Relaxed point defects in SnSc2Te4 (Pnma)

Each is one defect in a periodic cell, named by the atoms that it adds and removes. Nearby atoms may have rearranged, and its site needn't be the most stable one. Unless it was free, the lattice is the bulk crystal's, which may come from another functional.

Sc in place of one Te atom (Sc25Sn12Te47, charge -3), relaxed in r2SCAN+rVV10:
84
Lattice="0 -12.476 0 -13.3467 0 0 0 0 -15.1911" pbc="T T T"
Te -4.961 -7.308 -14.63
Te -4.969 -3.108 -14.626
Te -4.937 -11.441 -14.549
Sc -7.715 -11.442 -13.964
Te -1.213 -11.429 -14.044
Sc -7.725 -7.279 -14.003
Te -1.208 -7.254 -14.037
Sc -7.731 -3.116 -13.997
Te -1.215 -3.136 -14.026
Sc -12.534 -5.194 -13.484
Sc -12.561 -9.375 -13.382
Sc -12.567 -1.03 -13.393
Te -10.533 -11.442 -12.863
Te -10.529 -7.279 -12.832
Te -10.539 -3.118 -12.842
Sn -3.033 -9.302 -12.383
Sn -3.03 -0.976 -12.374
Sn -3.033 -5.147 -12.345
Te -7.139 -9.345 -12.026
Te -7.143 -5.194 -12.028
Te -7.137 -1.053 -12.02
Te -0.471 -9.364 -10.811
Te -0.446 -5.204 -10.839
Te -0.469 -1.039 -10.807
Sn -9.701 -9.345 -10.511
Sn -9.693 -5.208 -10.494
Sn -9.68 -1.057 -10.495
Te -3.882 -11.438 -10.02
Te -3.887 -7.264 -10.006
Te -3.89 -3.133 -9.996
Sc -5.881 -9.37 -9.361
Sc -5.88 -5.2 -9.371
Sc -5.876 -1.039 -9.346
Sc -1.076 -7.273 -8.864
Sc -1.071 -3.133 -8.866
Te -7.869 -11.431 -8.762
Sc -1.09 -11.441 -8.848
Te -7.904 -7.279 -8.795
Te -7.9 -3.111 -8.78
Te -11.61 -11.441 -8.22
Te -11.607 -7.284 -8.211
Te -11.607 -3.123 -8.203
Te -1.62 -9.346 -6.975
Te -1.626 -5.199 -6.965
Te -1.617 -1.052 -6.981
Te -5.317 -9.281 -6.587
Te -5.323 -1.108 -6.567
Te -5.401 -5.194 -6.547
Sc -12.148 -9.364 -6.314
Sc -12.171 -5.2 -6.306
Sc -12.145 -1.037 -6.309
Sc -7.133 -11.426 -5.922
Sc -7.321 -7.291 -5.938
Sc -7.322 -3.089 -5.933
Te -9.352 -5.197 -5.23
Te -9.267 -9.427 -5.132
Te -9.283 -0.96 -5.102
Sn -3.472 -7.483 -4.729
Sn -3.444 -2.889 -4.685
Te -13.13 -11.429 -4.513
Te -12.763 -7.293 -4.347
Te -12.799 -3.107 -4.346
Sn -5.643 -11.449 -3.512
Te -6.084 -7.293 -3.303
Te -6.078 -3.122 -3.298
Sc -8.299 -11.445 -2.859
Sn -10.136 -7.286 -2.947
Sn -10.186 -3.124 -2.944
Sn -11.129 -11.419 -2.565
Te -2.705 -5.201 -2.46
Te -2.615 -9.347 -2.397
Te -2.6 -1.06 -2.37
Sc -0.664 -11.44 -1.696
Sc -0.773 -7.237 -1.727
Sc -0.754 -3.177 -1.693
Sc -5.391 -9.446 -1.411
Sc -5.385 -0.968 -1.408
Sc -5.467 -5.205 -1.345
Te -12.037 -5.218 -1.133
Te -12.102 -9.168 -0.973
Te -12.08 -1.241 -0.977
Te -8.288 -9.395 -0.752
Te -8.278 -1.013 -0.753
Te -8.28 -5.2 -0.71

Sc in place of one Te atom (Sc25Sn12Te47, charge +2, atomic moments summing to 0.6 μB), relaxed in r2SCAN+rVV10:
84
Lattice="0 -12.476 0 -13.3467 0 0 0 0 -15.1911" pbc="T T T"
Te -4.911 -11.387 -14.629
Te -4.971 -7.199 -14.553
Te -5.002 -3.068 -14.508
Te -1.222 -11.397 -14.101
Te -1.205 -7.21 -14.138
Te -1.24 -3.098 -14.121
Sc -7.7 -11.333 -13.97
Sc -7.808 -7.2 -13.886
Sc -7.802 -3.078 -13.925
Sc -12.599 -1.007 -13.561
Sc -12.542 -5.193 -13.489
Sc -12.669 -9.283 -13.332
Te -10.581 -11.372 -13.084
Te -10.588 -3.095 -12.921
Te -10.591 -7.277 -12.815
Sn -2.975 -5.221 -12.421
Sn -2.953 -0.942 -12.438
Sn -3.79 -9.363 -12.324
Te -7.001 -9.304 -11.982
Te -7.2 -5.119 -11.94
Te -7.169 -0.803 -11.822
Sn -10.091 -0.752 -11.024
Te -0.68 -9.308 -10.878
Te -0.428 -5.16 -10.852
Te -0.414 -0.994 -10.864
Sn -9.831 -5.487 -10.533
Te -3.91 -3.144 -10.081
Te -3.921 -11.42 -9.981
Te -3.894 -7.201 -10.007
Sn -7.974 -11.389 -9.486
Sc -5.876 -9.231 -9.362
Sc -5.915 -5.227 -9.339
Sc -5.751 -1.109 -9.287
Sc -1.134 -11.353 -8.947
Sc -1.075 -7.255 -8.896
Sc -1.164 -3.079 -8.944
Te -7.922 -7.291 -8.729
Te -7.854 -3.101 -8.705
Te -11.632 -11.393 -8.19
Te -11.625 -7.259 -8.246
Te -11.685 -3.041 -8.189
Sc -9.686 -0.992 -8.151
Te -1.644 -9.327 -6.971
Te -1.641 -5.136 -7.003
Te -1.762 -0.982 -7.044
Te -5.47 -9.354 -6.518
Te -5.395 -5.166 -6.486
Te -5.483 -0.942 -6.449
Sc -12.193 -9.26 -6.301
Sc -12.194 -5.215 -6.325
Sc -12.437 -0.975 -6.205
Sc -7.431 -7.226 -5.884
Sc -7.385 -3.128 -5.829
Sc -7.369 -11.335 -5.684
Te -9.389 -0.968 -5.303
Te -9.404 -9.317 -5.176
Te -9.412 -5.156 -5.172
Sn -3.566 -11.369 -4.793
Sn -3.582 -3.095 -4.785
Sn -3.584 -7.215 -4.738
Te -12.823 -7.236 -4.352
Te -12.834 -3.125 -4.365
Te -12.852 -11.321 -4.334
Te -6.165 -7.213 -3.251
Te -6.137 -11.383 -3.196
Te -6.158 -3.075 -3.241
Sn -10.247 -7.234 -2.842
Sn -10.371 -11.274 -2.664
Sn -10.312 -3.199 -2.735
Te -2.746 -0.99 -2.459
Te -2.742 -9.306 -2.439
Te -2.76 -5.154 -2.448
Sc -0.771 -7.234 -1.78
Sc -0.794 -3.063 -1.783
Sc -0.785 -11.407 -1.736
Sc -5.503 -9.25 -1.286
Sc -5.524 -5.128 -1.284
Sc -5.509 -1.038 -1.269
Te -12.089 -5.15 -1.167
Te -12.108 -1.026 -1.193
Te -12.118 -9.316 -1.057
Te -8.311 -9.263 -0.645
Te -8.327 -5.13 -0.641
Te -8.297 -0.978 -0.613

Sc in place of one Te atom (Sc25Sn12Te47, charge +4, atomic moments summing to 0.5 μB), relaxed in r2SCAN+rVV10:
84
Lattice="0 -12.476 0 -13.3467 0 0 0 0 -15.1911" pbc="T T T"
Te -5.01 -11.437 -14.389
Te -4.993 -7.313 -14.427
Te -4.999 -3.093 -14.429
Te -1.273 -11.43 -14.144
Te -1.291 -7.271 -14.134
Te -1.289 -3.119 -14.137
Sc -7.846 -11.438 -13.868
Sc -7.801 -7.326 -13.794
Sc -7.811 -3.076 -13.798
Sc -12.666 -9.325 -13.606
Sc -12.674 -1.069 -13.609
Sc -12.689 -5.199 -13.471
Te -10.651 -7.239 -12.883
Te -10.66 -3.155 -12.897
Te -10.688 -11.439 -12.846
Sn -3.283 -9.367 -12.634
Sn -3.29 -1.026 -12.638
Sn -3.086 -5.203 -12.299
Te -7.043 -5.198 -11.898
Te -7.407 -9.467 -11.731
Te -7.396 -0.933 -11.732
Te -0.404 -9.337 -10.879
Te -0.406 -1.067 -10.88
Te -0.456 -5.205 -10.829
Sn -10.86 -8.907 -10.516
Sn -10.862 -1.503 -10.52
Sc -9.076 -11.448 -10.391
Sn -9.386 -5.203 -10.166
Te -3.838 -11.443 -10.067
Te -3.859 -7.284 -10.028
Te -3.857 -3.12 -10.035
Sc -5.766 -9.314 -9.38
Sc -5.761 -1.1 -9.376
Sc -5.827 -5.202 -9.235
Sc -0.955 -11.443 -8.913
Sc -1.088 -7.267 -8.861
Sc -1.09 -3.136 -8.864
Te -7.818 -7.319 -8.623
Te -7.815 -3.081 -8.617
Te -11.271 -11.443 -8.247
Te -11.595 -7.25 -8.192
Te -11.597 -3.152 -8.197
Te -1.563 -9.41 -7.008
Te -1.559 -0.995 -7.001
Te -1.615 -5.198 -6.947
Te -5.471 -9.44 -6.522
Te -5.473 -0.966 -6.517
Te -5.332 -5.208 -6.382
Sc -12.115 -9.367 -6.295
Sc -12.11 -1.035 -6.291
Sc -12.176 -5.2 -6.231
Sc -7.361 -7.264 -5.774
Sc -7.353 -3.139 -5.773
Sc -7.386 -11.434 -5.625
Te -9.372 -5.201 -5.159
Te -9.357 -9.345 -5.127
Te -9.351 -1.055 -5.135
Sn -3.562 -11.449 -4.836
Sn -3.566 -7.265 -4.684
Sn -3.556 -3.164 -4.675
Te -12.759 -11.436 -4.392
Te -12.776 -7.297 -4.372
Te -12.776 -3.102 -4.368
Te -6.084 -11.438 -3.155
Te -6.126 -7.293 -3.151
Te -6.125 -3.124 -3.148
Sn -10.199 -11.449 -2.831
Sn -10.216 -7.261 -2.804
Sn -10.209 -3.167 -2.805
Te -2.73 -9.376 -2.388
Te -2.739 -5.205 -2.412
Te -2.725 -1.032 -2.397
Sc -0.743 -11.44 -1.805
Sc -0.736 -7.3 -1.779
Sc -0.733 -3.106 -1.774
Te -12.07 -9.369 -1.178
Sc -5.489 -9.347 -1.206
Sc -5.498 -5.207 -1.211
Sc -5.487 -1.059 -1.208
Te -12.066 -1.039 -1.18
Te -12.09 -5.209 -1.122
Te -8.298 -9.355 -0.568
Te -8.295 -1.045 -0.569
Te -8.297 -5.2 -0.488

Sc in place of one Te atom (Sc25Sn12Te47, charge -2, atomic moments summing to 0.6 μB), relaxed in r2SCAN+rVV10:
84
Lattice="0 -12.476 0 -13.3467 0 0 0 0 -15.1911" pbc="T T T"
Te -4.905 -11.409 -14.669
Te -4.957 -7.231 -14.628
Te -4.985 -3.092 -14.601
Te -1.18 -11.415 -14.064
Te -1.201 -7.19 -14.097
Te -1.225 -3.069 -14.081
Sc -7.703 -11.383 -13.978
Sc -7.799 -3.109 -13.987
Sc -7.772 -7.258 -13.917
Sc -12.51 -5.149 -13.507
Sc -12.515 -1.02 -13.499
Sc -12.659 -9.261 -13.346
Te -10.551 -11.339 -13.007
Te -10.568 -3.098 -12.901
Te -10.58 -7.258 -12.831
Sn -3.915 -9.322 -12.283
Sn -2.998 -5.174 -12.327
Sn -2.967 -0.917 -12.333
Te -7.067 -1.012 -12.066
Te -7.005 -9.333 -12.015
Te -7.165 -5.162 -11.991
Te -0.671 -9.313 -10.878
Te -0.431 -5.138 -10.848
Te -0.414 -0.989 -10.843
Sn -9.566 -0.435 -10.826
Sn -9.786 -5.387 -10.582
Te -3.949 -11.413 -9.981
Te -3.938 -7.213 -9.979
Te -3.941 -3.064 -10.031
Sc -6.036 -9.31 -9.332
Sc -5.92 -5.17 -9.336
Sc -5.985 -0.951 -9.32
Sc -1.138 -11.358 -8.94
Sc -1.088 -7.26 -8.926
Sc -1.174 -3.062 -8.928
Sn -7.99 -11.313 -8.761
Te -7.931 -7.198 -8.752
Te -7.888 -3.119 -8.733
Te -11.689 -11.393 -8.173
Te -11.647 -7.245 -8.24
Te -11.699 -3.042 -8.174
Sc -9.649 -0.978 -8.014
Te -1.655 -9.309 -6.998
Te -1.658 -5.146 -7.02
Te -1.746 -0.978 -7.025
Te -5.418 -9.309 -6.506
Te -5.399 -5.169 -6.489
Te -5.409 -1.017 -6.48
Sc -12.217 -9.262 -6.307
Sc -12.221 -5.201 -6.326
Sc -12.395 -0.955 -6.209
Sc -7.402 -11.395 -5.953
Sc -7.435 -7.231 -5.928
Sc -7.418 -3.098 -5.877
Te -9.421 -9.318 -5.224
Te -9.422 -5.167 -5.199
Te -9.401 -1.014 -5.149
Sn -3.641 -11.404 -4.784
Sn -3.615 -7.228 -4.8
Sn -3.599 -3.062 -4.84
Te -12.885 -3.12 -4.357
Te -12.887 -11.316 -4.323
Te -12.844 -7.237 -4.348
Te -6.184 -11.415 -3.275
Te -6.168 -7.24 -3.285
Te -6.144 -3.1 -3.273
Sn -10.217 -7.295 -2.924
Sn -10.342 -11.291 -2.775
Sn -10.34 -3.167 -2.774
Te -2.727 -9.324 -2.43
Te -2.73 -5.185 -2.415
Te -2.736 -1.006 -2.448
Sc -0.78 -11.417 -1.701
Sc -0.765 -7.247 -1.734
Sc -0.796 -3.089 -1.745
Sc -5.515 -9.318 -1.347
Sc -5.525 -5.155 -1.323
Sc -5.527 -1.031 -1.337
Te -12.107 -5.161 -1.17
Te -12.097 -1.028 -1.168
Te -12.112 -9.328 -1.061
Te -8.307 -9.311 -0.674
Te -8.324 -5.196 -0.687
Te -8.313 -0.998 -0.683

Sc in place of one Sn atom (Sc25Sn11Te48, charge +1), relaxed in r2SCAN+rVV10:
84
Lattice="0 -12.476 0 -13.3467 0 0 0 0 -15.1911" pbc="T T T"
Te -4.975 -11.437 -14.584
Te -4.983 -7.3 -14.59
Te -4.984 -3.106 -14.581
Te -1.237 -11.434 -14.082
Te -1.237 -7.281 -14.079
Te -1.24 -3.107 -14.084
Sc -7.788 -11.435 -13.933
Sc -7.796 -7.287 -13.93
Sc -7.798 -3.103 -13.928
Sc -12.581 -9.366 -13.404
Sc -12.586 -5.201 -13.397
Sc -12.582 -1.035 -13.405
Te -10.587 -11.439 -12.773
Te -10.59 -7.279 -12.766
Te -10.591 -3.117 -12.767
Sn -3.075 -9.345 -12.382
Sn -3.05 -5.188 -12.387
Sn -3.077 -1.033 -12.381
Te -7.167 -9.358 -11.962
Te -7.178 -5.195 -11.97
Te -7.171 -1.032 -11.96
Te -0.526 -9.352 -10.805
Te -0.532 -5.198 -10.784
Te -0.529 -1.05 -10.802
Sn -9.722 -9.367 -10.412
Sn -9.735 -5.196 -10.443
Sn -9.725 -1.037 -10.402
Te -3.918 -11.441 -10.022
Te -3.932 -7.284 -10.016
Te -3.931 -3.117 -10.009
Sc -5.9 -9.373 -9.36
Sc -5.915 -5.205 -9.373
Sc -5.903 -1.036 -9.365
Sc -1.141 -11.44 -8.865
Sc -1.179 -7.304 -8.829
Sc -1.182 -3.095 -8.828
Te -7.898 -11.438 -8.686
Te -7.897 -7.296 -8.688
Te -7.905 -3.103 -8.684
Te -11.678 -11.441 -8.216
Te -11.712 -7.309 -8.204
Te -11.715 -3.097 -8.204
Te -1.694 -5.197 -6.943
Te -1.715 -9.45 -6.832
Te -1.714 -0.943 -6.83
Te -5.393 -9.415 -6.472
Te -5.476 -5.2 -6.505
Te -5.39 -0.99 -6.473
Sc -12.185 -9.381 -6.277
Sc -12.221 -5.2 -6.309
Sc -12.182 -1.022 -6.278
Sc -7.446 -11.436 -5.805
Sc -7.454 -7.291 -5.816
Sc -7.45 -3.099 -5.815
Te -9.426 -5.199 -5.168
Te -9.41 -9.362 -5.137
Te -9.41 -1.039 -5.134
Sc -3.536 -11.441 -5.02
Sn -3.629 -7.214 -4.816
Sn -3.633 -3.175 -4.816
Te -12.764 -11.44 -4.314
Te -12.846 -7.278 -4.348
Te -12.846 -3.119 -4.347
Te -6.017 -11.442 -3.328
Te -6.174 -7.279 -3.244
Te -6.172 -3.128 -3.243
Sn -10.295 -7.258 -2.779
Sn -10.299 -3.15 -2.782
Sn -10.211 -11.442 -2.735
Te -2.757 -9.442 -2.661
Te -2.76 -0.953 -2.669
Te -2.768 -5.199 -2.423
Sc -0.778 -11.44 -1.773
Sc -0.811 -7.315 -1.782
Sc -0.807 -3.091 -1.779
Sc -5.508 -9.376 -1.319
Sc -5.554 -5.202 -1.277
Sc -5.507 -1.03 -1.313
Te -12.138 -9.361 -1.084
Te -12.176 -5.203 -1.1
Te -12.134 -1.048 -1.086
Te -8.325 -9.371 -0.672
Te -8.324 -1.028 -0.674
Te -8.366 -5.197 -0.629

Sn in place of one Te atom (Sc24Sn13Te47, charge -2), relaxed in r2SCAN+rVV10:
84
Lattice="0 -12.476 0 -13.3467 0 0 0 0 -15.1911" pbc="T T T"
Te -4.953 -11.438 -14.587
Te -4.991 -7.274 -14.57
Te -4.984 -3.128 -14.567
Te -1.24 -11.439 -14.083
Te -1.237 -7.281 -14.068
Te -1.235 -3.106 -14.079
Sc -7.792 -7.274 -13.908
Sc -7.787 -3.124 -13.907
Sc -7.776 -11.434 -13.839
Sc -12.552 -9.4 -13.414
Sc -12.59 -5.2 -13.434
Sc -12.545 -1.007 -13.411
Sn -10.549 -11.437 -12.944
Te -10.597 -7.237 -12.823
Te -10.59 -3.167 -12.823
Sn -3.047 -5.194 -12.368
Sn -3.072 -9.359 -12.338
Sn -3.073 -1.029 -12.337
Te -7.135 -9.322 -11.945
Te -7.136 -5.202 -11.942
Te -7.136 -1.069 -11.949
Sn -9.906 -9.577 -10.77
Te -0.508 -9.365 -10.819
Te -0.494 -5.201 -10.822
Te -0.508 -1.039 -10.818
Sn -9.91 -0.822 -10.778
Sn -9.69 -5.201 -10.419
Te -3.925 -11.439 -9.992
Te -3.903 -7.282 -9.999
Te -3.903 -3.115 -9.989
Sc -5.944 -9.351 -9.334
Sc -5.887 -5.204 -9.296
Sc -5.946 -1.056 -9.341
Sc -1.127 -11.441 -8.856
Sc -1.11 -7.283 -8.859
Sc -1.11 -3.118 -8.859
Te -7.903 -11.436 -8.718
Te -7.865 -7.246 -8.662
Te -7.865 -3.154 -8.663
Te -11.665 -11.439 -8.209
Te -11.65 -7.279 -8.208
Te -11.652 -3.122 -8.214
Te -1.674 -9.354 -6.951
Te -1.669 -5.198 -6.955
Te -1.669 -1.044 -6.946
Te -5.434 -9.362 -6.474
Te -5.433 -1.045 -6.475
Te -5.393 -5.207 -6.432
Sc -12.209 -9.351 -6.317
Sc -12.208 -5.198 -6.32
Sc -12.204 -1.045 -6.317
Sc -7.449 -11.437 -5.876
Sc -7.438 -7.269 -5.833
Sc -7.435 -3.128 -5.834
Te -9.422 -9.357 -5.16
Te -9.42 -5.2 -5.152
Te -9.42 -1.044 -5.153
Sn -3.639 -11.435 -4.755
Sn -3.615 -7.263 -4.783
Sn -3.616 -3.13 -4.79
Te -12.835 -11.434 -4.35
Te -12.848 -7.276 -4.347
Te -12.835 -3.119 -4.346
Te -6.198 -11.444 -3.238
Te -6.163 -7.288 -3.23
Te -6.16 -3.118 -3.233
Sn -10.292 -11.447 -2.774
Sn -10.294 -7.304 -2.8
Sn -10.283 -3.112 -2.795
Te -2.756 -9.361 -2.41
Te -2.752 -5.199 -2.425
Te -2.753 -1.038 -2.423
Sc -0.783 -11.437 -1.753
Sc -0.779 -3.112 -1.753
Sc -0.784 -7.281 -1.748
Sc -5.561 -9.375 -1.265
Sc -5.546 -5.202 -1.276
Sc -5.555 -1.031 -1.263
Te -12.128 -9.361 -1.109
Te -12.13 -5.205 -1.11
Te -12.12 -1.045 -1.111
Te -8.342 -9.353 -0.614
Te -8.347 -5.2 -0.632
Te -8.338 -1.047 -0.614

Sn in place of one Te atom (Sc24Sn13Te47, charge -1, atomic moments summing to 0.6 μB), relaxed in r2SCAN+rVV10:
84
Lattice="0 -12.476 0 -13.3467 0 0 0 0 -15.1911" pbc="T T T"
Te -4.947 -11.438 -14.571
Te -4.997 -7.279 -14.569
Te -4.994 -3.121 -14.564
Te -1.234 -11.434 -14.078
Te -1.259 -7.261 -14.079
Te -1.253 -3.127 -14.085
Sc -7.796 -7.261 -13.913
Sc -7.794 -3.137 -13.91
Sc -7.715 -11.435 -13.842
Sc -12.595 -9.331 -13.436
Sc -12.596 -5.201 -13.432
Sc -12.591 -1.068 -13.435
Sn -10.595 -11.435 -12.91
Te -10.593 -7.236 -12.812
Te -10.594 -3.166 -12.813
Sn -3.055 -9.361 -12.335
Sn -3.075 -5.191 -12.33
Sn -3.059 -1.027 -12.34
Te -7.121 -9.313 -11.952
Te -7.13 -1.078 -11.954
Te -7.138 -5.202 -11.94
Sn -9.833 -9.552 -10.783
Te -0.487 -9.365 -10.821
Te -0.501 -5.201 -10.824
Te -0.492 -1.042 -10.823
Sn -9.846 -0.845 -10.789
Sn -9.689 -5.201 -10.396
Te -3.925 -11.443 -10.001
Te -3.901 -7.29 -9.994
Te -3.904 -3.111 -9.99
Sc -5.933 -9.355 -9.32
Sc -5.884 -5.205 -9.298
Sc -5.938 -1.053 -9.325
Sc -1.12 -11.44 -8.855
Sc -1.105 -7.281 -8.854
Sc -1.107 -3.119 -8.854
Te -7.909 -11.435 -8.726
Te -7.871 -7.252 -8.672
Te -7.869 -3.149 -8.669
Te -11.66 -11.439 -8.215
Te -11.644 -7.282 -8.222
Te -11.646 -3.117 -8.225
Te -1.678 -9.357 -6.951
Te -1.672 -5.198 -6.948
Te -1.674 -1.041 -6.947
Te -5.435 -9.362 -6.468
Te -5.433 -1.044 -6.47
Te -5.397 -5.205 -6.432
Sc -12.211 -9.355 -6.322
Sc -12.207 -5.199 -6.33
Sc -12.205 -1.04 -6.321
Sc -7.45 -11.437 -5.875
Sc -7.439 -7.267 -5.837
Sc -7.436 -3.126 -5.837
Te -9.425 -9.358 -5.166
Te -9.424 -5.199 -5.157
Te -9.422 -1.043 -5.159
Sn -3.617 -7.267 -4.769
Sn -3.615 -3.134 -4.772
Sn -3.631 -11.438 -4.749
Te -12.843 -11.436 -4.353
Te -12.847 -7.276 -4.354
Te -12.839 -3.12 -4.353
Te -6.202 -11.441 -3.234
Te -6.178 -7.287 -3.224
Te -6.175 -3.117 -3.225
Sn -10.281 -11.448 -2.813
Sn -10.293 -7.296 -2.815
Sn -10.286 -3.122 -2.811
Te -2.761 -9.362 -2.404
Te -2.756 -5.201 -2.419
Te -2.761 -1.034 -2.411
Sc -0.78 -11.437 -1.751
Sc -0.775 -7.282 -1.754
Sc -0.774 -3.114 -1.757
Sc -5.56 -9.366 -1.274
Sc -5.547 -5.201 -1.275
Sc -5.559 -1.038 -1.271
Te -12.119 -9.365 -1.109
Te -12.126 -5.205 -1.108
Te -12.119 -1.043 -1.114
Te -8.356 -9.38 -0.584
Te -8.355 -5.198 -0.638
Te -8.359 -1.022 -0.582

Sn in place of one Sc atom (Sc23Sn13Te48, charge +1), relaxed in r2SCAN+rVV10:
84
Lattice="0 -12.476 0 -13.3467 0 0 0 0 -15.1911" pbc="T T T"
Te -4.995 -11.444 -14.607
Te -4.993 -7.294 -14.535
Te -4.998 -3.118 -14.537
Te -1.22 -11.433 -14.093
Te -1.224 -7.279 -14.083
Te -1.224 -3.104 -14.092
Sc -7.798 -11.438 -13.94
Sc -7.812 -7.277 -13.906
Sc -7.806 -3.124 -13.905
Sc -12.567 -9.359 -13.428
Sc -12.572 -5.2 -13.417
Sc -12.562 -1.037 -13.43
Te -10.581 -11.435 -12.765
Te -10.591 -7.282 -12.756
Te -10.59 -3.123 -12.759
Sn -3.06 -9.372 -12.396
Sn -3.041 -5.193 -12.412
Sn -3.039 -1.021 -12.397
Te -7.159 -9.381 -11.956
Te -7.173 -5.2 -11.953
Te -7.17 -1.018 -11.954
Te -0.503 -9.366 -10.836
Te -0.503 -5.202 -10.836
Te -0.49 -1.037 -10.834
Sn -9.744 -9.342 -10.418
Sn -9.718 -5.198 -10.386
Sn -9.77 -1.041 -10.431
Te -3.895 -3.141 -10.05
Te -3.894 -11.442 -10.024
Te -3.892 -7.265 -10.049
Sc -5.839 -9.323 -9.384
Sc -5.891 -5.206 -9.368
Sc -5.849 -1.089 -9.382
Sc -1.114 -11.439 -8.871
Sc -1.116 -7.283 -8.872
Sc -1.115 -3.12 -8.875
Te -7.856 -11.442 -8.786
Te -7.89 -7.291 -8.702
Te -7.893 -3.114 -8.705
Te -11.614 -11.431 -8.224
Te -11.657 -7.282 -8.236
Te -11.66 -3.119 -8.238
Te -1.675 -9.365 -6.965
Te -1.682 -5.2 -6.97
Te -1.686 -1.04 -6.966
Te -5.415 -9.34 -6.494
Te -5.427 -5.194 -6.501
Te -5.434 -1.048 -6.506
Sc -12.207 -9.347 -6.312
Sc -12.218 -5.201 -6.325
Sc -12.218 -1.036 -6.322
Sn -7.515 -11.428 -5.854
Sc -7.444 -7.234 -5.836
Sc -7.437 -3.148 -5.842
Te -9.437 -5.195 -5.163
Te -9.458 -9.293 -5.104
Te -9.462 -1.094 -5.13
Sn -3.653 -11.423 -4.782
Sn -3.612 -7.243 -4.798
Sn -3.58 -3.096 -4.747
Te -12.859 -11.433 -4.369
Te -12.86 -7.261 -4.357
Te -12.843 -3.123 -4.361
Te -6.202 -11.441 -3.193
Te -6.175 -7.266 -3.242
Te -6.167 -3.147 -3.244
Sn -10.312 -11.455 -2.816
Sn -10.314 -7.261 -2.778
Sn -10.307 -3.147 -2.755
Te -2.781 -9.367 -2.434
Te -2.77 -5.195 -2.404
Te -2.781 -1.03 -2.424
Sc -0.786 -11.431 -1.776
Sc -0.8 -7.291 -1.766
Sc -0.791 -3.111 -1.777
Sc -5.561 -9.332 -1.288
Sc -5.547 -5.208 -1.26
Sc -5.565 -1.09 -1.286
Te -12.131 -9.357 -1.113
Te -12.148 -5.201 -1.097
Te -12.123 -1.039 -1.116
Te -8.366 -9.352 -0.624
Te -8.358 -5.205 -0.628
Te -8.374 -1.067 -0.628

Sn in place of one Sc atom (Sc23Sn13Te48, charge -1), relaxed in r2SCAN+rVV10:
84
Lattice="0 -12.476 0 -13.3467 0 0 0 0 -15.1911" pbc="T T T"
Te -4.99 -7.271 -14.552
Te -4.986 -3.129 -14.555
Te -4.979 -11.432 -14.525
Te -1.215 -11.435 -14.081
Te -1.238 -7.284 -14.067
Te -1.236 -3.107 -14.066
Sc -7.794 -11.433 -13.926
Sc -7.801 -7.268 -13.935
Sc -7.8 -3.128 -13.936
Sc -12.564 -9.351 -13.437
Sc -12.582 -5.202 -13.421
Sc -12.563 -1.053 -13.442
Te -10.582 -11.44 -12.785
Te -10.591 -7.266 -12.781
Te -10.588 -3.132 -12.785
Sn -3.047 -9.35 -12.38
Sn -3.069 -5.198 -12.373
Sn -3.04 -1.038 -12.373
Te -7.159 -9.329 -11.985
Te -7.174 -5.195 -11.956
Te -7.156 -1.062 -11.989
Te -0.479 -9.365 -10.834
Te -0.499 -5.201 -10.832
Te -0.473 -1.039 -10.832
Sn -9.703 -1.026 -10.451
Sn -9.707 -9.368 -10.449
Sn -9.718 -5.2 -10.394
Te -3.882 -11.442 -10.014
Te -3.909 -7.274 -10.032
Te -3.909 -3.127 -10.033
Sc -5.876 -9.372 -9.375
Sc -5.904 -5.204 -9.362
Sc -5.882 -1.038 -9.371
Te -7.882 -11.432 -8.869
Sc -1.087 -11.439 -8.865
Sc -1.116 -7.283 -8.875
Sc -1.118 -3.117 -8.878
Te -7.899 -7.285 -8.705
Te -7.901 -3.108 -8.699
Te -11.625 -11.441 -8.177
Te -11.663 -7.273 -8.216
Te -11.665 -3.128 -8.222
Te -1.671 -9.358 -6.975
Te -1.689 -5.197 -6.986
Te -1.674 -1.04 -6.978
Te -5.409 -9.302 -6.51
Te -5.445 -5.199 -6.494
Te -5.42 -1.099 -6.507
Sc -12.219 -9.338 -6.297
Sc -12.232 -5.198 -6.314
Sc -12.221 -1.059 -6.301
Sn -7.531 -11.43 -5.855
Sc -7.445 -7.258 -5.827
Sc -7.451 -3.14 -5.822
Te -9.436 -5.201 -5.177
Te -9.508 -9.231 -5.076
Te -9.506 -1.158 -5.067
Sn -3.665 -11.423 -4.811
Sn -3.608 -7.268 -4.802
Sn -3.616 -3.085 -4.788
Te -12.864 -11.438 -4.359
Te -12.903 -7.258 -4.35
Te -12.901 -3.14 -4.35
Te -6.12 -11.441 -3.174
Te -6.158 -7.288 -3.24
Te -6.162 -3.118 -3.234
Sn -10.278 -11.442 -2.868
Sn -10.329 -7.278 -2.826
Sn -10.319 -3.14 -2.82
Te -2.754 -9.356 -2.416
Te -2.768 -5.201 -2.406
Te -2.75 -1.04 -2.426
Sc -0.781 -11.437 -1.764
Sc -0.795 -3.124 -1.75
Sc -0.796 -7.281 -1.745
Sc -5.533 -9.367 -1.264
Sc -5.547 -5.205 -1.277
Sc -5.528 -1.034 -1.263
Te -12.127 -9.358 -1.111
Te -12.172 -5.202 -1.076
Te -12.122 -1.047 -1.114
Te -8.35 -9.353 -0.642
Te -8.361 -5.202 -0.648
Te -8.347 -1.043 -0.639
